Relaxed structures from a DFT study of these cases:
- an O vacancy with added N near the interface of amorphous Al2O3 on amorphous InGaZnO4
- an O vacancy near the interface of amorphous Al2O3 on amorphous InGaZnO4

They can include metastable forms and reference structures, such as a clean host or a free molecule. Learned potentials proposed many of the starting structures, and made any amorphous part.

A periodic cell (Al52Ga20In20NO157Zn20, charge +1), relaxed in r2SCAN:
270
Lattice="11 0 0 0 11 0 0 0 25.6374" pbc="T T T"
Ga 8.258 3.749 0.345
O 7.561 9.498 0.254
O 0.254 9.942 0.256
In 2.55 3.974 0.519
O 5.679 7.195 0.64
Zn 6.886 0.261 0.669
Zn 3.523 0.566 0.681
Ga 5.679 5.319 1.097
O 8.957 5.33 1.083
In 3.561 7.532 1.083
O 1.378 7.741 1.128
In 9.401 9.112 1.095
O 5.872 3.242 1.2
In 10.94 6.154 1.157
O 3.825 5.405 1.34
O 3.089 2.228 1.642
O 9.051 2.664 1.639
O 3.363 9.818 1.578
Zn 10.957 2.909 1.669
O 0.392 0.988 1.77
Zn 1.485 9.674 1.821
O 0.926 4.483 2.189
O 5.824 0.309 2.345
O 9.686 7.527 2.529
Ga 5.841 2.128 2.607
O 8.835 10.562 2.583
O 6.409 5.572 2.874
Zn 8.465 5.8 2.95
O 4.354 7.723 3.088
Ga 10.407 0.311 3.161
Ga 2.889 2.048 3.44
In 4.359 9.908 3.449
O 0.46 9.733 3.49
Zn 8.889 2.846 3.562
O 1.143 6.718 3.699
O 7.179 2.074 3.882
O 4.633 2.704 3.92
Ga 10.813 7.97 3.932
Zn 5.026 4.712 4.008
Ga 1.388 4.874 3.98
O 2.998 0.383 4.144
O 9.358 4.553 4.255
Zn 2.941 7.144 4.298
In 6.083 7.349 4.299
In 7.463 10.951 4.264
O 1.67 3.012 4.364
O 6.091 9.42 4.484
O 10.129 1.466 4.564
O 3.251 5.206 4.623
O 7.975 6.929 4.999
Zn 1.689 10.204 4.975
O 3.062 8.869 5.131
Ga 5.747 2.441 5.547
O 6.198 4.248 5.561
Zn 0.155 2.914 5.659
O 10.725 8.136 5.72
O 8.817 10.152 5.667
O 0.876 4.896 5.896
In 8.284 5.014 5.95
O 6.644 0.952 6.065
O 5.14 6.813 6.159
In 2.825 4.09 6.44
In 8.738 8.259 6.6
O 4.175 2.389 6.654
Zn 0.34 6.548 6.678
O 0.996 10.8 6.69
In 9.873 0.525 6.772
In 4.018 8.342 6.921
Zn 2.789 0.94 7.075
O 9.735 2.648 7.085
O 1.533 2.57 7.204
O 9.462 6.293 7.337
Zn 5.683 5.404 7.439
O 4.247 10.415 7.363
O 1.88 7.652 7.522
Ga 0.961 9.267 7.742
O 7.435 4.464 7.807
O 7.046 8.793 7.81
In 6.442 10.829 7.767
O 4.024 4.527 8.189
O 10.209 9.067 8.276
O 8.436 0.468 8.384
In 8.069 2.608 8.585
Ga 4.376 2.69 8.646
O 6.057 1.936 8.793
In 0.205 3.086 8.757
Zn 8.606 5.521 8.969
O 3.328 1.144 9.114
O 4.236 8.305 9.069
O 10.965 1.072 9.287
O 1.992 9.725 9.309
Ga 3.923 10.206 9.26
O 5.905 6.078 9.418
Zn 2.33 7.616 9.508
O 9.471 3.9 9.68
In 6.33 8.126 9.675
Ga 10.028 8.044 9.787
O 5.724 10.379 9.91
Zn 1.628 0.515 9.972
O 1.655 3.966 9.982
O 8.403 7.149 9.984
O 0.468 6.992 10.119
Ga 4.536 5.23 10.247
In 9.418 0.21 10.338
Zn 6.13 1.285 10.644
O 4.351 3.395 10.556
O 8.06 1.758 10.729
O 3.131 6.381 10.806
O 9.563 9.28 11.067
Ga 2.663 3.019 11.251
In 1.022 5.434 11.363
O 2.145 1.327 11.632
In 8.988 3.213 11.885
Zn 8.305 6.808 11.857
O 3.55 9.371 11.861
O 7.88 4.966 12.046
Ga 4.249 7.437 12.032
O 5.997 8.234 12.023
O 10.954 3.476 12.11
O 5.141 5.702 12.268
O 10.296 0.298 12.393
O 5.612 1.169 12.438
Zn 5.133 10.32 12.47
O 2.322 4.061 12.795
Ga 0.908 1.024 12.929
Ga 10.004 9.371 12.907
Al 6.567 5.054 13.155
O 0.269 5.669 13.309
O 8.489 7.998 13.276
O 0.582 8.365 13.251
Ga 2.374 9.128 13.312
O 3.183 7.361 13.492
Zn 3.918 4.643 13.602
Al 0.587 3.929 13.733
Ga 6.376 2.074 13.848
O 5.651 3.737 13.808
Ga 6.753 8.368 13.846
N 8.344 2.402 13.892
O 1.629 10.714 13.949
O 6.32 10.122 14.126
O 0.61 2.198 14.28
Al 0.572 6.981 14.403
O 9.57 9.945 14.613
O 7.155 5.854 14.666
O 8.856 3.51 14.783
In 9.457 0.938 14.919
O 3.148 9.238 15.137
O 4.028 5.698 15.322
Al 3.557 7.516 15.318
O 5.601 7.668 15.282
O 5.467 1.48 15.418
O 10.169 7.18 15.442
O 0.749 4.259 15.578
O 1.859 6.754 15.564
O 3.046 3.37 15.716
Al 8.564 6.455 15.687
Al 1.958 10.395 15.715
Al 6.199 10.891 15.711
Al 5.703 5.806 15.854
Al 1.293 2.511 16.005
Al 2.371 5.056 16.008
Al 9.828 8.875 15.986
O 8.134 8.178 16.226
O 7.841 0.237 16.297
O 2.142 1.012 16.308
Al 4.572 2.745 16.37
O 0.434 9.614 16.386
O 10.447 1.925 16.538
Al 9.421 3.431 16.606
O 5.676 4.147 16.65
O 8.708 5.095 16.82
O 5.489 9.746 16.832
Al 6.503 8.232 16.937
O 7.865 2.764 17.345
O 3.83 7.64 17.282
O 6.539 6.393 17.365
Al 7.158 4.366 17.576
O 2.664 10.169 17.67
Al 7.795 1.1 17.838
O 2.367 5.226 17.773
Al 4.117 9.288 17.831
O 4.22 1.978 17.913
O 1.436 2.658 17.994
Al 2.548 1.092 18.133
Al 0.91 9.591 18.112
O 10.154 3.572 18.403
Al 2.646 6.86 18.352
Al 10.786 1.842 18.608
O 1.3 7.941 18.576
O 10.137 9.108 18.617
O 6.372 0.5 18.661
Al 1.099 4.317 18.689
O 6.749 8.503 18.707
O 0.813 0.259 18.795
O 9.252 0.835 18.786
O 0.062 5.731 18.959
Al 7.16 6.777 19.129
O 7.441 4.763 19.283
Al 9.399 5.023 19.3
O 8.901 6.799 19.283
Al 10.632 7.441 19.301
Al 5.038 1.52 19.473
O 4.492 9.325 19.616
Al 9.412 10.322 19.685
Al 6.312 9.955 19.804
O 3.261 0.899 19.87
O 3.408 6.71 19.938
O 5.901 6.384 20.329
O 0.39 1.983 20.404
O 5.943 2.809 20.444
O 1.864 4.237 20.35
O 7.921 10.204 20.526
Al 0.917 0.252 20.697
Al 4.791 7.756 20.739
Al 6.093 4.628 20.804
O 1.989 9.781 20.824
O 5.479 0.357 20.887
Al 3.692 10.472 20.947
O 9.723 4.688 20.997
O 0.031 7.49 21.033
Al 2.906 5.48 21.089
O 10.39 10.429 21.096
O 6.152 8.775 21.442
Al 1.261 3.001 21.497
O 4.34 4.582 21.648
Al 6.545 1.658 21.825
Al 1.6 8.204 21.778
Al 0.012 5.794 21.858
O 3.56 8.275 21.99
Al 7.534 9.619 22.149
O 1.78 6.31 22.159
O 8.211 2.349 22.264
O 7.137 4.874 22.305
Al 8.805 4.194 22.435
O 0.958 0.545 22.506
O 2.669 2.476 22.508
O 0.434 4.006 22.657
O 3.804 10.931 22.766
Al 4.111 3.389 22.942
Al 10.565 10.286 22.879
O 6.925 0.109 23.002
O 9.018 9.1 22.992
O 5.572 2.412 23.134
O 9.74 5.955 23.121
Al 2.426 0.877 23.314
O 0.736 8.914 23.279
O 4.983 6.464 23.563
Al 4.11 7.939 23.625
Al 6.534 5.785 23.72
Al 5.293 10.85 23.744
Al 9.242 7.489 23.782
Al 8.676 1.74 23.883
O 9.971 0.551 24.195
O 9.283 3.549 24.208
O 7.54 7.192 24.195
O 5.337 9.142 24.249
Al 0.07 3.951 24.349
O 4.037 3.502 24.707
O 2.8 8.073 24.76
O 2.108 0.558 24.974
Al 5.69 2.671 25.036
Al 1.018 8.428 25.017
O 6.658 4.621 25.095
O 5.161 0.834 25.228
O 7.475 1.964 25.189
O 0.98 5.167 25.215
O 10.244 7.697 25.235
Al 6.538 8.253 25.214
O 0.541 2.597 25.368
Al 0.41 0.77 25.534

A periodic cell (Al52Ga20In20NO157Zn20, charge +1), relaxed in r2SCAN:
270
Lattice="11 0 0 0 11 0 0 0 25.6374" pbc="T T T"
O 7.586 9.504 0.228
O 0.275 9.929 0.236
Ga 8.287 3.75 0.331
In 2.568 3.963 0.519
Zn 6.945 0.269 0.697
Zn 3.572 0.547 0.701
O 5.703 7.199 0.654
Ga 5.692 5.315 1.091
O 8.972 5.326 1.088
In 3.574 7.527 1.093
O 1.385 7.732 1.133
In 9.415 9.101 1.078
O 5.869 3.238 1.188
In 10.948 6.152 1.178
O 3.839 5.4 1.332
O 3.093 2.213 1.645
O 9.068 2.656 1.624
O 3.347 9.81 1.595
Zn 10.97 2.893 1.658
O 0.399 0.971 1.76
Zn 1.469 9.659 1.839
O 0.926 4.47 2.175
O 5.802 0.294 2.334
O 9.644 7.536 2.539
O 8.796 10.59 2.512
Ga 5.794 2.117 2.582
O 6.395 5.567 2.875
Zn 8.443 5.805 2.946
Ga 10.371 0.308 3.126
O 4.312 7.707 3.099
Ga 2.847 2.026 3.439
Zn 8.845 2.856 3.532
O 0.4 9.721 3.491
In 4.294 9.887 3.486
O 1.063 6.711 3.695
O 7.146 2.074 3.845
O 4.594 2.689 3.896
Zn 4.979 4.705 3.978
Ga 1.329 4.866 3.968
Ga 10.744 7.97 3.972
O 2.918 0.36 4.156
O 9.329 4.548 4.25
In 7.414 10.932 4.203
O 1.619 2.995 4.347
Zn 2.882 7.121 4.28
In 6.051 7.342 4.302
O 10.077 1.451 4.534
O 6.044 9.41 4.47
O 3.192 5.185 4.57
O 7.937 6.919 5.026
Zn 1.607 10.183 5.01
O 2.969 8.837 5.134
Ga 5.712 2.418 5.509
O 6.153 4.232 5.535
Zn 0.094 2.907 5.638
O 8.773 10.083 5.585
O 10.677 8.115 5.77
O 0.813 4.876 5.878
O 6.627 0.927 6.007
In 8.256 4.998 5.952
O 5.052 6.813 6.113
In 2.76 4.038 6.368
O 4.111 2.325 6.565
In 8.69 8.241 6.646
In 9.776 0.517 6.652
Zn 0.276 6.502 6.72
O 0.851 10.737 6.713
In 3.89 8.283 6.938
Zn 2.712 0.9 7.054
O 9.698 2.614 7.059
O 1.47 2.511 7.152
Zn 5.617 5.36 7.341
O 4.167 10.385 7.319
O 9.396 6.264 7.374
O 1.768 7.618 7.577
In 6.354 10.832 7.723
O 7.401 4.42 7.785
O 6.991 8.814 7.802
Ga 0.798 9.219 7.797
O 3.952 4.501 8.048
O 8.408 0.398 8.318
In 8.033 2.553 8.505
Ga 4.332 2.687 8.52
O 10.094 8.92 8.451
O 6.008 1.883 8.627
In 0.215 3.047 8.757
Zn 8.498 5.519 8.995
O 3.258 1.151 9.078
O 4.173 8.311 9.062
O 5.876 6.079 9.237
Ga 3.821 10.204 9.206
O 1.901 9.721 9.283
O 10.88 1.088 9.426
O 9.43 3.849 9.631
Zn 2.184 7.593 9.56
In 6.27 8.11 9.622
O 5.594 10.425 9.926
Zn 1.571 0.486 10.018
O 1.652 3.882 9.99
Ga 9.928 7.904 10.008
Ga 4.594 5.252 10.243
O 8.255 7.066 10.186
In 9.299 0.137 10.307
O 4.48 3.373 10.377
O 0.41 6.908 10.354
Zn 5.963 1.437 10.559
O 7.911 1.701 10.62
O 3.122 6.374 10.73
Ga 2.813 2.964 11.19
O 9.694 9.326 11.23
O 2.075 1.352 11.627
In 1.152 5.3 11.552
In 9.143 3.032 11.652
O 3.318 9.319 11.736
O 5.366 5.908 11.947
Zn 7.421 6.292 11.912
Ga 4.165 7.489 11.913
O 5.85 8.466 11.961
Zn 5.006 10.305 12.079
O 5.024 1.214 12.218
O 10.999 3.53 12.264
O 8.082 4.607 12.445
O 9.984 0.969 12.471
O 2.782 4.208 12.531
Ga 0.797 1.265 12.934
Ga 9.776 8.766 12.992
O 8.241 7.686 13.176
Ga 2.248 9.127 13.248
Zn 4.301 4.93 13.378
O 0.531 8.218 13.357
O 3.246 7.379 13.479
Ga 5.726 2.042 13.645
O 7.582 2.167 13.574
O 0.471 5.579 13.567
Ga 6.662 8.462 13.734
O 1.389 10.728 13.818
O 5.776 3.842 14.043
Al 7.641 4.004 14.041
O 6.391 10.251 14.033
Al 0.124 3.929 14.066
O 1.076 2.437 14.284
In 8.854 0.762 14.351
O 9.461 9.808 14.472
Al 0.624 6.932 14.591
N 9.413 3.646 14.871
O 7.455 5.547 15.049
O 3.042 9.282 15.061
O 5.744 7.639 15.209
O 4.117 5.751 15.31
Al 3.607 7.561 15.291
O 5.279 1.44 15.377
O 9.803 2.247 15.549
Al 1.823 10.463 15.544
O 10.188 7.208 15.571
O 1.953 6.789 15.688
Al 6.132 10.914 15.651
O 3.194 3.43 15.801
Al 5.808 5.726 15.808
Al 1.63 2.605 15.956
O 0.809 4.247 15.967
Al 2.507 5.093 16.046
Al 8.618 6.493 16.036
Al 9.811 8.949 15.992
O 7.772 0.292 16.205
O 2.12 0.983 16.311
Al 4.66 2.761 16.442
O 8.185 8.242 16.364
O 0.39 9.716 16.372
Al 9.543 3.594 16.75
O 5.694 4.157 16.801
O 5.487 9.751 16.779
Al 6.503 8.24 16.932
O 8.853 5.191 17.251
O 3.924 7.696 17.263
O 7.926 2.851 17.356
O 6.609 6.411 17.386
Al 7.172 4.412 17.701
O 2.696 10.187 17.737
Al 7.855 1.149 17.754
O 2.529 5.232 17.826
O 4.25 1.929 17.93
Al 4.157 9.332 17.853
O 1.461 2.58 18.02
Al 0.956 9.605 18.089
Al 2.586 1.038 18.158
Al 2.728 6.899 18.323
O 10.256 3.459 18.426
O 1.345 7.944 18.512
O 6.455 0.546 18.639
Al 1.164 4.337 18.594
O 10.195 9.113 18.61
O 9.363 0.839 18.658
O 6.751 8.542 18.705
O 0.073 5.727 18.84
O 0.853 0.24 18.881
Al 10.903 1.835 18.864
Al 9.415 5.078 19.246
Al 7.195 6.847 19.186
Al 10.693 7.444 19.273
O 7.451 4.792 19.392
O 8.934 6.864 19.371
Al 5.088 1.535 19.485
O 4.542 9.366 19.631
Al 9.485 10.34 19.659
Al 6.371 9.998 19.796
O 3.291 0.916 19.914
O 3.441 6.774 19.937
O 1.875 4.265 20.316
O 5.969 2.83 20.448
O 5.925 6.425 20.361
O 0.453 1.948 20.55
O 7.988 10.254 20.501
Al 1.001 0.197 20.774
Al 6.131 4.656 20.82
Al 4.833 7.799 20.751
O 5.542 0.379 20.876
O 9.791 4.687 20.943
O 2.066 9.749 20.85
O 0.133 7.463 20.988
Al 3.752 10.491 20.964
Al 2.949 5.503 21.05
O 10.433 10.43 21.103
O 6.215 8.816 21.43
Al 1.339 3.059 21.517
O 4.364 4.593 21.633
Al 6.585 1.686 21.827
Al 0.066 5.794 21.839
Al 1.669 8.177 21.79
O 3.623 8.265 22.022
Al 7.596 9.655 22.13
O 8.258 2.363 22.245
O 1.842 6.293 22.169
O 7.181 4.884 22.311
Al 8.86 4.219 22.401
O 2.705 2.479 22.524
O 1.032 0.453 22.57
O 0.471 4.032 22.662
O 3.873 10.95 22.772
Al 4.146 3.412 22.945
Al 10.604 10.258 22.897
O 6.973 0.128 23
O 9.055 9.097 22.984
O 5.614 2.443 23.132
O 9.764 5.966 23.072
Al 2.488 0.876 23.345
O 0.752 8.852 23.276
O 5.019 6.438 23.596
Al 6.579 5.778 23.732
Al 4.149 7.912 23.652
Al 9.272 7.485 23.771
Al 5.352 10.837 23.759
Al 8.71 1.749 23.87
O 9.999 0.552 24.185
O 9.318 3.562 24.194
O 7.577 7.185 24.204
O 5.37 9.13 24.252
Al 0.1 3.953 24.354
O 4.06 3.501 24.707
O 2.827 8.061 24.771
O 2.157 0.558 25
Al 5.718 2.67 25.033
Al 1.041 8.401 25.021
O 6.691 4.618 25.104
O 5.202 0.833 25.229
O 7.509 1.972 25.179
O 0.996 5.172 25.224
O 10.26 7.679 25.236
Al 6.567 8.244 25.22
O 0.574 2.59 25.358
Al 0.445 0.76 25.524

A periodic cell (Al52Ga20In20NO157Zn20, charge +3, net moment 2 μB), relaxed in HSE06:
270
Lattice="11 0 0 0 11 0 0 0 25.6374" pbc="T T T"
O 0.256 9.93 0.231
Ga 8.275 3.739 0.303
O 7.592 9.496 0.272
In 2.603 3.998 0.532
Zn 6.861 0.244 0.643
O 5.67 7.215 0.578
Zn 3.579 0.576 0.695
O 9.017 5.326 0.981
Ga 5.701 5.349 1.066
In 3.596 7.581 1.085
O 1.418 7.735 1.12
In 9.423 9.102 1.098
O 5.929 3.269 1.206
In 10.984 6.154 1.151
O 3.855 5.44 1.365
O 3.101 2.26 1.645
O 9.035 2.686 1.63
Zn 10.952 2.908 1.63
O 3.362 9.829 1.601
O 0.413 0.982 1.713
Zn 1.488 9.688 1.788
O 5.684 0.368 2.214
O 0.905 4.483 2.225
O 9.72 7.526 2.519
Ga 5.816 2.133 2.59
O 8.851 10.502 2.657
O 6.424 5.682 2.833
Zn 8.454 5.811 2.79
Ga 10.423 0.337 3.085
O 4.414 7.82 3.101
Ga 2.919 2.08 3.438
In 4.409 10.003 3.43
Zn 8.821 2.876 3.534
O 0.469 9.758 3.472
O 1.154 6.749 3.74
O 7.112 1.997 3.935
O 4.648 2.767 3.905
Zn 4.996 4.806 3.929
Ga 10.831 8 3.93
Ga 1.354 4.892 3.996
O 3.042 0.432 4.185
O 9.242 4.624 4.163
Zn 2.971 7.185 4.278
In 6.141 7.512 4.254
In 7.685 0.022 4.421
O 10.069 1.542 4.387
O 1.725 3.019 4.413
O 6.162 9.618 4.499
O 3.227 5.241 4.622
Zn 1.693 10.24 4.93
O 8 7.132 4.994
O 3.066 8.906 5.141
Ga 5.792 2.534 5.51
O 6.18 4.351 5.469
Zn 0.154 2.699 5.612
O 10.764 8.208 5.735
In 8.251 5.208 5.819
O 0.807 4.849 5.873
O 8.816 10.302 5.987
O 5.195 6.916 6.076
In 2.767 4.035 6.347
O 6.92 1.373 6.411
O 4.213 2.41 6.628
Zn 0.353 6.532 6.626
In 8.771 8.311 6.627
O 1.071 10.781 6.71
In 4.052 8.384 6.876
Zn 2.836 0.932 7.009
O 9.826 2.434 7.101
O 1.55 2.541 7.216
Zn 5.662 5.432 7.273
O 9.464 6.366 7.289
O 4.395 10.46 7.315
In 9.989 0.319 7.354
O 1.916 7.574 7.511
O 7.447 4.577 7.646
Ga 1.024 9.17 7.624
O 7.071 8.848 7.814
In 6.508 10.861 7.794
In 7.939 2.607 8.096
O 3.999 4.56 8.084
O 10.282 9.169 8.297
Ga 4.357 2.683 8.605
O 8.341 0.529 8.729
In 0.177 3.067 8.714
O 6.064 2.084 8.897
Zn 8.559 5.61 8.88
O 4.245 8.335 8.989
O 3.316 1.138 9.061
O 2.044 9.734 9.206
Ga 3.948 10.25 9.173
O 10.87 1.054 9.392
O 5.883 6.087 9.357
O 9.332 3.853 9.46
Zn 2.342 7.71 9.542
In 6.29 8.124 9.592
Zn 1.609 0.468 9.905
Ga 4.365 5.247 9.892
O 8.434 7.264 9.945
Ga 10.058 8.198 9.867
O 1.531 4.027 9.959
O 5.685 10.396 9.951
O 0.482 7.114 10.168
O 4.227 3.466 10.453
In 9.329 0.376 10.666
Zn 6.165 1.407 10.668
O 3.161 6.378 10.771
Ga 2.578 3.046 11.187
O 9.717 9.418 11.201
O 7.986 1.775 11.291
In 1.048 5.541 11.37
O 1.953 1.377 11.549
In 9.005 3.523 11.507
Zn 8.07 6.969 11.795
O 3.476 9.217 11.82
O 7.831 5.094 12.004
O 6.018 8.277 11.978
O 10.879 3.635 12.124
Ga 4.257 7.386 12.055
Zn 5.146 10.188 12.137
O 5.186 1.091 12.268
O 5.218 5.825 12.473
O 2.355 4.111 12.717
O 10.172 0.364 12.825
Ga 0.932 1 13.002
Ga 9.975 9.291 13.101
Al 6.589 5.003 13.195
O 0.396 5.741 13.339
O 8.437 8.023 13.301
O 0.593 8.385 13.398
Ga 2.403 9.086 13.353
Zn 3.918 4.784 13.538
O 3.188 7.32 13.539
Ga 5.764 1.887 13.739
O 5.592 3.662 13.705
Al 0.719 4 13.688
O 8.381 3.182 13.928
Ga 6.72 8.441 13.86
O 1.743 10.721 13.964
N 7.846 2.089 14.087
O 6.295 10.197 14.083
O 0.818 2.304 14.213
Al 0.621 6.98 14.524
O 7.214 5.703 14.735
O 9.549 9.79 14.84
In 9.421 0.768 14.974
O 3.209 9.224 15.166
O 5.68 7.624 15.282
O 5.272 1.389 15.448
O 4.057 5.675 15.354
Al 3.594 7.5 15.356
O 0.82 4.316 15.551
O 10.205 7.104 15.56
O 1.918 6.772 15.677
Al 2.013 10.383 15.741
Al 6.161 10.86 15.71
O 3.042 3.348 15.807
Al 8.585 6.399 15.755
Al 5.736 5.745 15.855
Al 1.303 2.545 15.963
Al 2.418 5.054 16.051
Al 9.897 8.771 16.249
O 7.782 0.244 16.306
O 10.364 2.061 16.283
O 2.049 1.004 16.379
O 8.176 8.073 16.351
O 0.542 9.555 16.422
Al 4.532 2.716 16.465
O 5.673 4.08 16.656
O 8.726 4.929 16.759
O 5.543 9.692 16.84
Al 9.43 3.339 16.982
Al 6.524 8.162 16.968
O 3.924 7.627 17.318
O 7.808 2.701 17.384
O 6.582 6.288 17.381
Al 7.131 4.338 17.602
O 2.731 10.165 17.702
O 2.49 5.202 17.826
Al 7.776 1.033 17.881
Al 4.185 9.278 17.864
O 4.184 1.946 17.995
O 1.342 2.647 18.061
Al 1.01 9.542 18.139
Al 2.533 1.05 18.182
Al 2.749 6.846 18.384
O 10.158 9.012 18.495
O 10.011 3.392 18.634
O 1.349 7.87 18.584
O 6.355 0.445 18.688
O 9.307 0.746 18.728
O 6.757 8.426 18.732
Al 1.267 4.312 18.753
O 0.838 0.211 18.854
Al 10.825 1.796 18.866
O 0.06 5.588 18.875
Al 7.202 6.718 19.158
O 7.477 4.719 19.304
O 8.952 6.728 19.286
Al 10.695 7.323 19.264
Al 9.408 4.954 19.407
Al 5.024 1.458 19.538
O 4.538 9.289 19.638
Al 9.473 10.225 19.645
Al 6.343 9.904 19.835
O 3.257 0.823 19.935
O 3.463 6.692 19.988
O 1.936 4.224 20.409
O 5.944 6.334 20.353
O 0.462 1.918 20.54
O 5.95 2.775 20.452
O 7.981 10.15 20.491
Al 0.996 0.168 20.753
Al 6.106 4.586 20.844
Al 4.862 7.72 20.779
O 2.009 9.684 20.795
O 5.524 0.318 20.927
O 0.094 7.387 20.989
Al 3.715 10.358 20.997
O 9.779 4.667 21.076
O 10.44 10.357 21.067
Al 2.971 5.479 21.157
O 6.22 8.753 21.442
Al 1.335 2.996 21.566
O 4.375 4.541 21.689
Al 6.579 1.644 21.824
Al 1.627 8.152 21.779
Al 0.069 5.765 21.93
O 3.622 8.33 21.983
Al 7.593 9.611 22.14
O 8.234 2.341 22.245
O 1.844 6.316 22.209
O 7.164 4.86 22.32
O 1.019 0.414 22.544
Al 8.812 4.167 22.471
O 2.704 2.425 22.556
O 0.533 4.031 22.696
O 3.838 10.899 22.777
Al 10.59 10.227 22.878
O 7.007 0.11 22.997
Al 4.143 3.345 22.971
O 9.057 9.071 22.986
O 5.601 2.376 23.135
O 9.8 5.943 23.175
Al 2.466 0.823 23.346
O 0.738 8.831 23.265
O 5.024 6.515 23.474
Al 4.154 7.986 23.626
Al 6.551 5.806 23.708
Al 5.349 10.879 23.712
Al 9.282 7.475 23.807
Al 8.683 1.698 23.856
O 9.99 0.527 24.155
O 9.31 3.525 24.182
O 7.573 7.195 24.192
O 5.396 9.175 24.23
Al 0.089 3.954 24.366
O 4.085 3.516 24.722
O 2.843 8.104 24.76
O 2.141 0.549 25.002
Al 5.729 2.676 25.04
Al 1.048 8.413 25.015
O 6.668 4.64 25.082
O 5.184 0.85 25.192
O 7.499 1.97 25.168
O 1.03 5.137 25.249
Al 6.576 8.27 25.192
O 0.534 2.58 25.347
O 10.272 7.692 25.258
Al 0.429 0.762 25.498
